Relaxed structures from a DFT study of Cl on O's site in amorphous Ga-Zn oxide (Ga:Zn = 1:2)

They can include metastable forms and reference structures, such as a clean host or a free molecule. Learned potentials proposed many of the starting structures, and made any amorphous part.

A periodic cell (ClGa24O83Zn48, charge +1), relaxed in r2SCAN:
156
Lattice="12.5407 0 0 0 12.5407 0 0 0 12.5407" pbc="T T T"
Zn 11.196 7.263 0.009
O 11.868 0.597 0.147
Zn 2.2 11.017 0.097
O 7.021 11.504 0.104
Ga 7.408 7.584 0.245
O 6.85 3.027 0.347
O 0.408 10.296 0.389
O 8.96 1.235 0.527
Zn 0.936 3.953 0.582
Ga 5.681 10.399 0.609
Ga 10.093 4.763 0.934
O 9.553 6.537 0.852
O 4.476 1.458 0.961
Zn 2.61 1.052 1.144
O 1.872 5.619 1.076
O 10.05 10.819 1.062
Ga 11.722 11.514 1.054
Zn 7.021 4.732 1.242
Ga 3.213 6.881 1.345
Zn 8.471 11.906 1.277
O 11.816 4.547 1.543
O 12.102 7.422 1.712
Zn 0.716 8.909 1.704
Zn 12.074 1.693 1.762
O 1.364 2.426 1.86
Ga 8.885 2.083 2.143
O 8.857 3.961 2.127
O 7.387 7.869 2.084
O 2.581 8.417 2.058
O 2.424 11.897 2.14
O 4.735 6.626 2.337
O 5.315 9.979 2.354
Zn 5.362 2.106 2.538
Ga 0.138 5.903 2.566
O 4.024 3.584 2.728
Zn 9.234 7.413 2.7
O 12.234 12.292 2.685
Ga 5.723 8.213 2.819
O 10.515 1.719 2.905
O 7.266 1.778 2.977
Zn 4.092 11.31 3.03
O 6.555 4.769 3.121
Ga 2.244 3.343 3.234
O 8.004 11.478 3.194
Ga 4.798 5.097 3.447
O 0.597 9.747 3.479
O 1.313 4.86 3.598
Ga 1.235 11.502 3.59
O 5.084 0.338 3.746
O 9.92 8.879 3.748
Ga 6.954 0.231 3.935
Ga 8.184 4.55 3.911
Zn 2.416 8.913 3.927
O 9.238 5.984 4.031
Ga 11.191 0.469 4.168
O 12.241 6.734 4.326
Zn 11.752 8.683 4.312
Ga 9.031 10.36 4.306
O 2.885 10.755 4.489
O 5.297 8.247 4.592
O 2.421 2.415 4.829
O 3.91 5.417 4.979
O 10.302 11.546 4.972
O 0.43 12.419 5.084
Zn 4.083 1.233 5.152
Zn 1.37 5.971 5.182
Zn 10.638 6.204 5.298
O 8.131 3.546 5.448
O 2.207 7.748 5.472
O 10.737 1.531 5.619
O 7.333 0.697 5.666
O 5.067 2.815 5.668
Zn 4.163 7.178 5.69
O 8.014 10.014 5.835
Zn 6.191 9.227 5.93
Zn 1.244 1.351 6.03
Zn 3.397 3.826 5.958
Ga 6.775 2.453 6.16
Zn 9.928 3.154 6.164
O 12.282 9.339 6.203
Zn 3.464 11.049 6.295
Zn 11.929 11.22 6.304
Zn 9.557 0.293 6.467
O 11.152 4.654 6.456
O 3.063 0.447 6.633
O 1.749 4.836 6.804
O 5.369 10.828 6.771
O 10.017 7.154 6.887
Ga 1.373 8.632 6.881
Zn 7.105 11.66 6.915
Zn 8.57 8.445 7.103
Ga 0.122 4.054 7.404
O 6.736 8.074 7.423
O 0.394 2.278 7.45
O 2.464 9.921 7.498
O 4.045 7.004 7.568
Zn 11.269 8.437 7.656
O 11.054 11.998 7.818
O 6.692 2.281 7.986
O 8.486 12.372 7.983
O 9.773 2.625 8.062
Zn 10.232 5.524 8.105
Zn 2.784 5.838 8.179
O 0.472 7.648 8.174
Zn 11.39 1.378 8.312
Ga 3.159 0.785 8.432
O 9.731 9.352 8.527
Ga 5.502 7.437 8.597
Zn 5.317 10.628 8.72
O 3.529 2.478 8.932
Ga 9.667 11.215 8.869
Ga 8.264 2.207 8.951
O 11.906 4.707 9.022
Cl 1.097 12.418 9.052
Zn 2.456 10.421 9.312
O 3.906 11.864 9.295
Zn 5.468 2.76 9.463
Zn 0.339 6.294 9.542
O 9.274 6.187 9.588
O 5.896 6.033 9.665
O 5.013 8.897 9.668
O 6.966 10.938 9.658
O 2.18 5.361 9.856
Zn 9.634 7.977 10.032
O 11.505 1.659 10.23
O 7.5 3.522 10.189
Zn 7.66 5.442 10.216
Zn 2.612 3.498 10.357
O 8.506 1.236 10.526
Zn 11.494 3.546 10.586
Zn 6.786 9.373 10.669
O 9.89 11.419 10.652
O 5.558 1.192 10.832
O 2.115 9.515 10.911
Zn 7.137 12.405 10.871
Zn 0.621 1.201 11.244
O 4.43 3.799 11.234
O 11.008 8.716 11.235
Zn 0.347 8.954 11.2
Zn 4.091 12.484 11.191
Zn 10.288 0.622 11.388
O 0.94 3.228 11.376
Zn 5.046 5.683 11.362
O 0.244 6.885 11.362
Zn 3.965 8.818 11.356
O 8.352 8.539 11.48
Zn 1.965 6.141 11.646
Ga 8.317 2.68 11.752
O 2.266 0.365 11.873
O 9.918 3.748 11.924
Zn 9.694 9.994 11.909
O 3.695 6.966 12.065
Ga 5.252 2.44 12.19
O 4.13 10.79 12.223
O 6.874 5.891 12.275
O 5.888 8.711 12.374

A periodic cell (ClGa24O83Zn48, charge +1), relaxed in HSE06:
156
Lattice="12.5407 0 0 0 12.5407 0 0 0 12.5407" pbc="T T T"
Zn 11.222 7.252 0.034
O 11.867 0.575 0.147
Zn 2.192 11.036 0.075
O 7.01 11.527 0.113
Ga 7.358 7.622 0.241
O 6.863 3.039 0.343
O 0.413 10.287 0.403
O 8.964 1.242 0.545
Zn 0.949 3.955 0.611
Ga 5.668 10.428 0.604
O 4.479 1.505 0.935
O 9.6 6.516 0.894
Ga 10.116 4.75 0.978
O 1.996 5.544 0.984
Zn 2.626 1.059 1.142
O 10.041 10.828 1.056
Ga 11.716 11.496 1.053
Zn 7.04 4.742 1.238
Ga 3.236 6.862 1.316
Zn 8.461 11.91 1.288
O 11.831 4.537 1.598
O 12.185 7.394 1.706
Zn 0.765 8.902 1.708
Zn 12.087 1.659 1.767
O 1.368 2.421 1.879
O 7.364 7.89 2.075
O 2.613 8.385 2.061
O 2.422 11.908 2.142
Ga 8.899 2.082 2.16
O 8.867 3.954 2.156
O 4.747 6.626 2.328
O 5.305 9.994 2.343
Zn 5.375 2.108 2.518
Ga 0.082 5.896 2.633
Zn 9.191 7.406 2.712
O 12.226 12.266 2.682
O 4.032 3.578 2.755
Ga 5.699 8.229 2.812
O 10.527 1.702 2.905
O 7.278 1.782 2.983
Zn 4.092 11.329 3.036
O 6.551 4.763 3.112
Ga 2.249 3.359 3.23
O 8 11.498 3.214
Ga 4.8 5.104 3.435
O 0.612 9.733 3.48
O 1.367 4.916 3.565
Ga 1.235 11.49 3.58
O 5.083 0.36 3.745
O 9.915 8.882 3.728
Ga 6.951 0.253 3.95
Ga 8.157 4.539 3.925
Zn 2.439 8.909 3.924
O 9.187 5.984 4.051
Ga 11.184 0.448 4.164
Zn 11.747 8.684 4.297
Ga 9.027 10.357 4.297
O 12.198 6.711 4.35
O 2.884 10.755 4.479
O 5.259 8.266 4.578
O 2.41 2.438 4.826
O 3.944 5.41 4.982
O 10.302 11.528 4.966
O 0.424 12.414 5.064
Zn 4.076 1.248 5.156
Zn 1.358 5.975 5.187
Zn 10.59 6.18 5.312
O 8.114 3.539 5.46
O 2.198 7.742 5.47
O 10.722 1.512 5.604
O 7.296 0.704 5.686
O 5.054 2.799 5.745
Zn 4.161 7.167 5.69
O 8.007 9.986 5.809
Zn 6.185 9.212 5.922
Zn 1.23 1.355 6.003
Zn 3.397 3.833 5.95
Ga 6.769 2.456 6.202
Zn 9.921 3.132 6.159
O 12.275 9.33 6.194
Zn 3.455 11.041 6.29
Zn 11.929 11.215 6.289
Zn 9.571 0.28 6.484
O 11.135 4.636 6.462
O 3.037 0.439 6.617
O 1.727 4.836 6.797
O 5.358 10.811 6.768
O 10.007 7.144 6.893
Ga 1.361 8.628 6.87
Zn 7.104 11.627 6.885
Zn 8.565 8.44 7.107
O 0.385 2.276 7.434
Ga 0.108 4.047 7.404
O 6.732 8.052 7.401
O 2.434 9.923 7.488
O 4.046 6.998 7.569
Zn 11.27 8.42 7.637
O 11.073 11.987 7.817
O 6.711 2.338 8.032
O 9.762 2.576 8.042
O 8.494 12.285 7.954
Zn 10.236 5.528 8.114
Zn 2.753 5.855 8.156
O 0.476 7.628 8.157
Zn 11.395 1.372 8.319
Ga 3.098 0.768 8.411
O 9.745 9.334 8.528
Ga 5.503 7.437 8.584
Zn 5.294 10.639 8.718
O 3.466 2.452 8.922
Ga 9.691 11.193 8.857
Ga 8.277 2.289 9.005
O 11.908 4.701 9.021
Cl 1.068 12.413 9.061
Zn 2.43 10.428 9.297
O 3.873 11.873 9.279
Zn 5.387 2.709 9.421
Zn 0.336 6.289 9.549
O 9.309 6.203 9.606
O 5.013 8.896 9.649
O 5.931 6.06 9.66
O 6.921 10.96 9.671
O 2.179 5.36 9.838
Zn 9.642 7.992 10.056
O 11.507 1.663 10.233
O 7.618 3.572 10.243
Zn 7.685 5.482 10.236
Zn 2.601 3.506 10.356
O 8.51 1.248 10.537
Zn 11.519 3.547 10.611
O 9.893 11.408 10.636
Zn 6.775 9.386 10.658
O 5.552 1.203 10.816
O 2.107 9.539 10.905
Zn 7.142 12.421 10.87
O 4.463 3.794 11.17
Zn 0.346 8.954 11.219
Zn 4.082 12.496 11.171
Zn 0.614 1.21 11.26
Zn 5.056 5.69 11.334
O 11.005 8.708 11.274
Zn 3.961 8.84 11.337
Zn 10.293 0.608 11.372
O 0.939 3.232 11.395
O 0.269 6.903 11.358
O 8.333 8.547 11.485
Zn 1.995 6.145 11.623
Ga 8.361 2.685 11.785
O 2.265 0.378 11.872
Zn 9.688 9.996 11.91
O 9.972 3.732 11.979
O 3.723 6.993 12.039
Ga 5.278 2.459 12.164
O 4.127 10.812 12.214
O 6.872 5.92 12.289
O 5.874 8.749 12.367

A periodic cell (Ga24O84Zn48), relaxed in r2SCAN:
156
Lattice="12.5407 0 0 0 12.5407 0 0 0 12.5407" pbc="T T T"
Zn 11.194 7.233 0.038
O 6.991 11.53 0.027
O 11.825 0.63 0.078
Zn 2.145 11.085 0.102
Ga 7.256 7.731 0.21
O 0.373 10.332 0.411
O 6.812 3.06 0.453
Zn 0.999 3.923 0.542
O 8.903 1.24 0.606
Ga 5.603 10.477 0.568
O 9.615 6.438 0.893
O 4.535 1.446 0.957
Ga 10.185 4.688 0.984
O 1.905 5.622 1.02
Ga 11.666 11.559 1.018
O 9.986 10.891 1.06
Zn 2.668 1.081 1.183
Zn 7.073 4.807 1.252
Ga 3.221 6.918 1.336
Zn 8.376 11.928 1.301
O 11.907 4.487 1.599
Zn 12.102 1.698 1.731
O 12.194 7.39 1.69
Zn 0.721 8.938 1.7
O 1.413 2.448 1.882
O 7.377 7.945 2.056
O 2.582 8.44 2.074
Ga 8.914 2.058 2.243
O 8.905 3.931 2.177
O 2.449 11.906 2.156
O 5.305 10.037 2.325
O 4.739 6.683 2.357
Zn 5.46 2.093 2.506
Ga 0.242 5.883 2.551
O 12.238 12.305 2.641
O 4.135 3.593 2.748
Zn 9.215 7.334 2.671
Ga 5.729 8.286 2.853
O 10.571 1.732 2.966
O 7.308 1.723 3.091
O 6.625 4.846 3.131
Zn 4.1 11.33 3.094
Ga 2.342 3.38 3.218
O 7.978 11.438 3.229
Ga 4.86 5.14 3.447
O 10.006 8.854 3.533
O 0.598 9.743 3.492
O 1.541 4.976 3.564
Ga 1.231 11.493 3.551
O 5.097 0.342 3.825
Ga 8.22 4.534 3.949
Zn 2.425 8.918 3.945
Ga 6.951 0.168 4.051
O 9.237 5.993 4.1
Ga 11.205 0.438 4.189
Zn 11.766 8.575 4.241
Ga 9.055 10.233 4.222
O 12.258 6.659 4.306
O 2.872 10.766 4.525
O 5.308 8.363 4.625
O 2.502 2.458 4.811
O 10.318 11.451 4.903
O 0.403 12.395 5.042
O 4.123 5.417 5.058
Zn 4.115 1.231 5.247
Zn 1.347 5.964 5.232
Zn 10.709 5.993 5.329
O 8.188 3.449 5.427
O 2.241 7.757 5.489
O 10.676 1.364 5.743
Zn 4.213 7.215 5.698
O 8.157 9.685 5.724
O 7.351 0.596 5.8
Zn 1.28 1.348 5.877
O 5.109 2.75 5.893
Zn 3.471 3.862 6.006
Zn 6.271 9.311 6
O 11.464 4.367 6.09
Ga 6.861 2.401 6.216
Zn 10.024 3.073 6.209
O 12.243 9.16 6.157
Zn 11.915 11.058 6.183
Zn 9.356 0.12 6.282
Zn 3.404 11.094 6.35
O 2.971 0.471 6.661
O 1.821 4.816 6.801
O 5.342 10.856 6.839
Ga 1.395 8.657 6.891
O 10.021 6.819 6.988
Zn 8.638 8.245 7.042
O 0.602 2.191 7.446
Ga 0.187 3.961 7.35
O 6.777 8.09 7.49
Zn 6.956 11.693 7.54
O 4.021 7.097 7.585
Zn 11.325 8.137 7.598
O 2.263 10.084 7.573
O 11.474 11.625 7.938
O 8.738 12.045 7.919
O 6.817 2.143 8.067
O 9.495 3.387 8.075
O 0.604 7.458 8.078
Zn 2.646 6.012 8.159
Zn 10.007 5.267 8.293
Zn 12.061 0.853 8.406
Ga 2.715 0.889 8.462
O 9.86 9.153 8.5
Ga 5.499 7.446 8.609
Zn 4.852 10.594 8.752
Ga 9.964 11.011 8.816
O 3.413 2.525 8.932
O 11.908 4.637 8.926
Ga 8.278 2.59 9.122
Zn 5.282 2.288 9.168
O 1.214 0.2 9.287
Zn 1.926 10.903 9.327
O 3.719 12.033 9.277
O 6.636 11.152 9.544
Zn 0.264 6.209 9.551
O 5.887 6.087 9.726
O 4.975 8.908 9.671
O 9.339 6.159 9.846
O 2.166 5.422 9.861
O 11.456 1.622 10.069
Zn 9.652 7.975 10.096
Zn 2.606 3.584 10.39
O 7.531 3.659 10.432
Zn 7.637 5.576 10.406
O 8.52 1.328 10.518
Zn 11.511 3.482 10.536
Zn 6.721 9.524 10.564
O 9.856 11.374 10.595
O 5.507 1.286 10.842
O 1.977 9.68 10.802
Zn 7.124 12.507 10.826
Zn 4.016 0.014 11.149
Zn 0.646 1.14 11.095
Zn 0.28 9.001 11.208
Zn 10.29 0.602 11.257
O 0.887 3.208 11.335
O 0.2 6.932 11.314
Zn 3.81 8.934 11.269
Zn 4.958 5.733 11.371
O 8.245 8.636 11.419
O 10.951 8.748 11.359
O 4.213 3.933 11.53
Zn 1.935 6.213 11.633
O 2.25 0.419 11.94
Ga 8.332 2.678 11.893
Zn 9.609 10.028 11.942
O 10.013 3.644 12
O 3.638 7.101 12.049
Ga 5.213 2.558 12.198
O 4.059 10.842 12.175
O 6.807 5.994 12.33
O 5.805 8.822 12.309

A periodic cell (Ga24O84Zn48), relaxed in HSE06:
156
Lattice="12.5407 0 0 0 12.5407 0 0 0 12.5407" pbc="T T T"
O 6.978 11.535 0.04
O 11.829 0.615 0.08
Zn 11.205 7.229 0.052
Zn 2.135 11.088 0.076
Ga 7.244 7.745 0.205
O 6.821 3.068 0.446
O 0.373 10.323 0.42
O 8.895 1.244 0.618
Zn 1.007 3.923 0.559
Ga 5.593 10.48 0.572
O 9.634 6.427 0.913
O 4.533 1.47 0.961
Ga 10.186 4.678 1
O 1.942 5.604 0.997
O 9.983 10.897 1.044
Ga 11.665 11.549 1.019
Zn 2.673 1.076 1.186
Zn 7.077 4.812 1.245
Ga 3.223 6.914 1.331
Zn 8.374 11.926 1.305
O 11.908 4.489 1.607
Zn 12.108 1.673 1.737
O 12.229 7.38 1.686
Zn 0.74 8.936 1.711
O 1.414 2.445 1.891
O 7.362 7.951 2.048
O 2.591 8.425 2.085
Ga 8.916 2.06 2.248
O 8.911 3.926 2.193
O 2.445 11.914 2.167
O 5.293 10.038 2.323
O 4.737 6.684 2.353
Zn 5.46 2.095 2.512
Ga 0.218 5.877 2.57
O 12.229 12.29 2.642
Zn 9.191 7.333 2.68
O 4.13 3.595 2.761
Ga 5.719 8.289 2.852
O 10.572 1.717 2.961
O 7.311 1.723 3.093
O 6.62 4.846 3.122
Zn 4.097 11.34 3.102
Ga 2.339 3.385 3.218
O 7.977 11.446 3.243
Ga 4.859 5.145 3.437
O 10.003 8.858 3.522
O 0.604 9.742 3.496
Ga 1.228 11.492 3.549
O 1.538 4.982 3.553
O 5.101 0.349 3.833
Ga 8.203 4.532 3.952
Zn 2.428 8.924 3.951
Ga 6.951 0.179 4.057
O 9.212 5.992 4.107
Ga 11.198 0.432 4.19
Zn 11.764 8.577 4.232
Ga 9.053 10.23 4.218
O 12.241 6.652 4.308
O 2.869 10.769 4.526
O 5.307 8.359 4.622
O 2.502 2.466 4.809
O 10.317 11.444 4.897
O 4.128 5.416 5.047
O 0.4 12.403 5.03
Zn 1.344 5.968 5.223
Zn 4.117 1.247 5.254
Zn 10.691 5.98 5.326
O 8.175 3.454 5.429
O 2.239 7.756 5.492
O 10.651 1.356 5.729
Zn 4.215 7.207 5.698
O 8.159 9.662 5.707
O 7.342 0.607 5.803
Zn 1.285 1.35 5.874
O 5.11 2.754 5.914
Zn 3.473 3.869 5.993
Zn 6.277 9.304 5.997
O 11.452 4.362 6.092
Ga 6.859 2.408 6.229
Zn 10.016 3.065 6.212
O 12.247 9.164 6.152
Zn 11.913 11.063 6.176
Zn 9.341 0.106 6.269
Zn 3.404 11.094 6.351
O 2.973 0.473 6.663
O 1.808 4.819 6.796
O 5.345 10.848 6.843
Ga 1.389 8.658 6.886
O 10.024 6.818 6.984
Zn 8.634 8.234 7.038
Ga 0.178 3.962 7.345
O 0.586 2.196 7.429
O 6.774 8.078 7.485
O 4.028 7.083 7.584
Zn 11.324 8.138 7.581
O 2.261 10.079 7.566
Zn 6.949 11.702 7.561
O 11.479 11.628 7.933
O 8.744 12.014 7.905
O 6.818 2.152 8.077
O 9.487 3.384 8.076
Zn 2.637 6.013 8.147
O 0.604 7.469 8.08
Zn 10.005 5.265 8.293
Zn 12.073 0.854 8.413
Ga 2.728 0.884 8.462
O 9.867 9.148 8.497
Ga 5.5 7.438 8.603
Zn 4.856 10.588 8.75
Ga 9.976 11.003 8.805
O 3.416 2.514 8.939
O 11.913 4.638 8.925
Ga 8.28 2.59 9.129
Zn 5.288 2.312 9.188
O 1.226 0.211 9.286
Zn 1.924 10.906 9.313
O 3.718 12.025 9.274
Zn 0.277 6.207 9.549
O 6.627 11.167 9.553
O 5.889 6.085 9.719
O 4.98 8.901 9.665
O 9.325 6.169 9.83
O 2.175 5.426 9.857
O 11.462 1.622 10.073
Zn 9.64 7.98 10.099
Zn 2.614 3.591 10.39
O 7.544 3.654 10.44
Zn 7.635 5.57 10.404
O 8.523 1.329 10.524
Zn 11.529 3.479 10.54
Zn 6.713 9.534 10.565
O 9.88 11.366 10.579
O 1.968 9.698 10.801
Zn 7.113 12.517 10.844
O 5.502 1.291 10.851
Zn 4.013 0.012 11.144
Zn 0.649 1.147 11.102
Zn 10.298 0.593 11.245
Zn 0.279 8.992 11.214
O 0.896 3.214 11.345
O 0.213 6.937 11.309
Zn 3.807 8.943 11.259
Zn 4.962 5.743 11.366
O 8.236 8.646 11.42
O 10.947 8.73 11.365
O 4.234 3.933 11.515
Zn 1.946 6.216 11.629
O 2.253 0.421 11.943
Ga 8.344 2.676 11.899
Zn 9.621 10.027 11.929
O 10.015 3.645 12.014
O 3.643 7.113 12.049
Ga 5.222 2.564 12.202
O 4.058 10.844 12.175
O 6.811 6.009 12.331
O 5.804 8.836 12.306

A periodic cell (ClGa24O83Zn48, charge -1), relaxed in r2SCAN:
156
Lattice="12.5407 0 0 0 12.5407 0 0 0 12.5407" pbc="T T T"
O 7.099 11.401 0.049
Zn 2.216 10.952 0.057
O 11.853 0.62 0.164
O 6.848 3.074 0.191
Ga 7.353 7.635 0.22
O 0.432 10.29 0.442
O 8.947 1.226 0.455
Zn 1.009 3.908 0.592
Ga 5.689 10.412 0.609
O 9.591 6.525 0.803
O 4.496 1.585 0.942
Ga 10.138 4.756 0.887
O 1.833 5.633 1.095
O 10.088 10.843 1.069
Ga 11.764 11.532 1.066
Zn 2.666 1.049 1.158
Zn 7.017 4.724 1.156
Zn 8.488 11.903 1.255
Ga 3.21 6.857 1.368
O 11.843 4.52 1.536
O 12.107 7.417 1.698
Zn 0.73 8.902 1.735
Zn 12.122 1.722 1.767
O 1.412 2.436 1.932
O 8.873 3.941 2.037
Ga 8.896 2.059 2.076
O 7.389 7.868 2.062
O 2.585 8.385 2.114
O 2.459 11.921 2.193
O 4.747 6.635 2.353
O 5.334 9.97 2.359
Ga 0.174 5.902 2.544
Zn 5.338 2.149 2.589
Zn 9.287 7.437 2.626
O 4.015 3.666 2.686
O 12.273 12.317 2.702
Ga 5.729 8.212 2.847
O 7.277 1.721 2.897
O 10.516 1.708 2.858
O 6.601 4.785 3.033
Zn 4.098 11.271 3.067
O 8.008 11.434 3.159
Ga 2.29 3.384 3.322
Ga 4.856 5.103 3.458
O 0.62 9.779 3.501
O 1.339 4.904 3.632
Ga 1.271 11.536 3.627
O 5.098 0.28 3.749
O 9.928 8.885 3.738
Ga 8.246 4.562 3.796
Ga 6.959 0.194 3.894
O 9.274 6.007 3.956
Zn 2.427 8.944 3.982
Ga 11.209 0.481 4.149
O 12.214 6.758 4.298
Zn 11.767 8.71 4.33
Ga 9.026 10.355 4.314
O 5.268 8.255 4.615
O 2.897 10.794 4.573
O 2.545 2.47 4.904
O 10.321 11.542 4.939
O 4.09 5.37 5.058
O 0.481 12.477 5.116
Zn 4.107 1.183 5.195
O 5.342 2.695 5.17
Zn 1.268 5.988 5.248
O 8.251 3.527 5.293
Zn 10.613 6.25 5.29
O 2.192 7.761 5.495
O 7.453 0.611 5.621
O 10.746 1.536 5.579
Zn 4.125 7.159 5.746
O 7.99 10.021 5.843
Ga 6.928 2.408 5.982
Zn 6.135 9.26 5.969
Zn 1.33 1.433 6.072
Zn 9.977 3.166 6.137
Zn 3.929 3.744 6.101
O 12.303 9.362 6.203
Zn 11.961 11.243 6.283
Zn 9.506 0.303 6.391
Zn 3.394 11.187 6.418
O 11.082 4.708 6.476
O 3.112 0.6 6.811
O 5.327 10.851 6.828
O 1.493 5.088 6.908
O 10.028 7.23 6.874
Ga 1.395 8.623 6.944
Zn 8.542 8.465 7.106
Zn 7.055 11.655 7.059
Ga 0.061 4.097 7.433
O 6.713 8.009 7.386
O 0.376 2.308 7.47
O 2.415 9.98 7.548
O 3.927 7.051 7.631
Zn 11.26 8.531 7.678
O 11.008 12.068 7.726
O 6.751 2.479 7.795
O 9.787 2.608 8.018
O 4.052 3.766 7.997
O 8.47 12.466 8.002
Zn 3.033 5.442 8.135
Zn 10.233 5.6 8.118
Zn 11.383 1.393 8.287
O 0.423 7.814 8.298
O 9.697 9.436 8.516
Ga 5.457 7.393 8.558
Ga 3.096 1.145 8.666
Ga 8.234 2.194 8.842
Zn 5.058 10.659 8.794
Ga 9.685 11.295 8.854
Zn 5.68 3.762 9.046
O 11.851 4.741 9.06
O 3.613 11.909 9.292
Zn 0.487 6.274 9.438
Zn 2.259 10.456 9.389
O 9.229 6.325 9.534
O 6.805 10.994 9.55
O 5.871 5.882 9.556
O 5.071 8.834 9.68
O 2.195 5.269 9.873
Cl 0.172 11.255 9.873
O 7.543 3.635 10.047
Zn 9.661 8.073 10.039
O 11.549 1.612 10.207
Zn 2.625 3.337 10.169
Zn 7.719 5.548 10.302
O 8.49 1.311 10.458
Zn 11.585 3.519 10.588
Zn 6.8 9.442 10.605
O 9.642 11.479 10.661
O 5.56 1.039 10.824
Zn 7.167 12.4 10.826
O 4.439 3.739 11.048
O 2.228 9.4 11.009
Zn 0.358 8.989 11.125
Zn 0.63 1.126 11.227
Zn 4.046 12.467 11.166
Zn 4.995 5.613 11.319
O 0.262 6.902 11.292
O 10.993 8.746 11.277
Zn 10.273 0.641 11.388
O 0.946 3.183 11.394
Zn 4.007 8.732 11.362
O 8.313 8.584 11.465
Ga 8.319 2.744 11.641
Zn 1.949 6.086 11.625
O 2.236 0.325 11.915
O 9.932 3.766 11.863
Zn 9.696 10.032 11.921
Ga 5.269 2.385 12.022
O 3.712 6.867 12.093
O 6.866 5.932 12.199
O 4.151 10.837 12.266
O 5.844 8.721 12.359
Zn 11.261 7.244 12.506

A periodic cell (ClGa24O83Zn48, charge -1), relaxed in HSE06:
156
Lattice="12.5407 0 0 0 12.5407 0 0 0 12.5407" pbc="T T T"
O 7.075 11.425 0.065
O 11.858 0.614 0.17
O 6.852 3.082 0.191
Ga 7.328 7.659 0.223
O 0.434 10.293 0.449
O 8.951 1.24 0.462
Zn 1.02 3.901 0.611
Ga 5.671 10.428 0.608
O 9.622 6.516 0.834
O 4.49 1.608 0.922
Ga 10.149 4.752 0.911
O 1.869 5.616 1.064
O 10.086 10.858 1.058
Ga 11.765 11.528 1.067
Zn 2.671 1.04 1.157
Zn 7.034 4.729 1.153
Zn 8.479 11.902 1.257
Ga 3.216 6.851 1.359
O 11.852 4.524 1.551
O 12.169 7.417 1.695
Zn 0.773 8.915 1.736
Zn 12.132 1.697 1.783
O 1.414 2.436 1.943
Ga 8.906 2.063 2.085
O 8.883 3.94 2.058
O 7.367 7.877 2.059
O 2.609 8.369 2.128
O 2.46 11.953 2.227
O 4.75 6.627 2.343
O 5.321 9.974 2.351
Zn 5.346 2.136 2.565
Ga 0.171 5.899 2.555
Zn 9.249 7.431 2.644
O 4.021 3.654 2.702
O 12.263 12.302 2.707
Ga 5.706 8.217 2.841
O 7.287 1.723 2.894
O 10.519 1.696 2.863
O 6.599 4.782 3.027
Zn 4.096 11.283 3.077
O 8.011 11.448 3.171
Ga 2.295 3.385 3.325
Ga 4.858 5.1 3.448
O 0.631 9.777 3.504
O 1.367 4.923 3.615
Ga 1.273 11.534 3.631
O 5.108 0.293 3.744
O 9.926 8.891 3.72
Ga 8.227 4.554 3.807
Ga 6.964 0.21 3.9
O 9.228 6.01 3.98
Zn 2.433 8.944 3.992
Ga 11.202 0.465 4.15
O 12.19 6.736 4.295
Zn 11.767 8.701 4.307
Ga 9.026 10.352 4.306
O 5.244 8.257 4.604
O 2.901 10.789 4.575
O 2.54 2.477 4.904
O 10.318 11.531 4.94
O 4.107 5.367 5.048
O 0.48 12.472 5.111
Zn 4.104 1.194 5.187
O 5.348 2.687 5.206
Zn 1.258 5.985 5.243
O 8.245 3.517 5.298
Zn 10.593 6.226 5.288
O 2.178 7.755 5.5
O 7.443 0.616 5.627
O 10.743 1.52 5.572
Zn 4.113 7.147 5.74
O 7.986 9.994 5.819
Ga 6.931 2.406 6.009
Zn 6.136 9.234 5.962
Zn 1.33 1.43 6.067
Zn 9.975 3.146 6.132
Zn 3.943 3.751 6.099
O 12.294 9.353 6.19
Zn 11.961 11.238 6.274
Zn 9.523 0.292 6.412
Zn 3.397 11.176 6.421
O 11.069 4.69 6.477
O 3.113 0.593 6.802
O 5.328 10.825 6.826
O 1.463 5.099 6.911
O 10.026 7.218 6.869
Ga 1.377 8.621 6.939
Zn 7.064 11.627 7.008
Zn 8.54 8.451 7.104
Ga 0.046 4.093 7.433
O 6.715 7.983 7.373
O 0.37 2.31 7.462
O 2.388 9.98 7.537
O 3.936 7.044 7.627
Zn 11.254 8.523 7.657
O 11.029 12.051 7.739
O 6.766 2.511 7.818
O 9.778 2.568 8.004
O 4.04 3.779 7.994
O 8.477 12.387 7.976
Zn 3.014 5.447 8.126
Zn 10.23 5.605 8.117
Zn 11.394 1.38 8.297
O 0.414 7.819 8.297
Ga 5.461 7.385 8.549
O 9.699 9.415 8.518
Ga 3.1 1.137 8.653
Zn 5.071 10.658 8.79
Ga 9.694 11.271 8.849
Ga 8.239 2.255 8.878
Zn 5.667 3.784 9.046
O 11.843 4.741 9.056
O 3.614 11.904 9.283
Zn 0.481 6.273 9.438
Zn 2.24 10.475 9.367
O 9.227 6.33 9.534
O 5.881 5.882 9.553
O 6.788 11.001 9.581
O 5.081 8.821 9.67
O 2.191 5.28 9.869
Cl 0.163 11.261 9.895
O 7.57 3.649 10.077
Zn 9.651 8.074 10.054
O 11.548 1.622 10.213
Zn 2.631 3.354 10.169
Zn 7.724 5.558 10.316
O 8.49 1.319 10.46
Zn 11.592 3.525 10.598
Zn 6.79 9.448 10.617
O 9.656 11.475 10.65
O 5.553 1.06 10.82
Zn 7.155 12.417 10.828
O 4.452 3.756 11.043
O 2.22 9.415 10.989
Zn 0.35 8.978 11.102
Zn 0.628 1.147 11.24
Zn 4.05 12.475 11.155
Zn 5.002 5.632 11.317
O 0.269 6.913 11.287
Zn 4.003 8.745 11.342
O 10.987 8.736 11.29
Zn 10.28 0.634 11.38
O 0.949 3.194 11.401
O 8.304 8.59 11.477
Zn 1.956 6.096 11.619
Ga 8.337 2.735 11.668
O 2.239 0.334 11.909
O 9.942 3.767 11.889
Zn 9.703 10.036 11.916
Ga 5.276 2.402 12.014
O 3.718 6.889 12.087
O 6.87 5.952 12.208
O 4.144 10.842 12.254
O 5.837 8.743 12.358
Zn 11.279 7.252 12.53
Zn 2.191 10.955 12.511
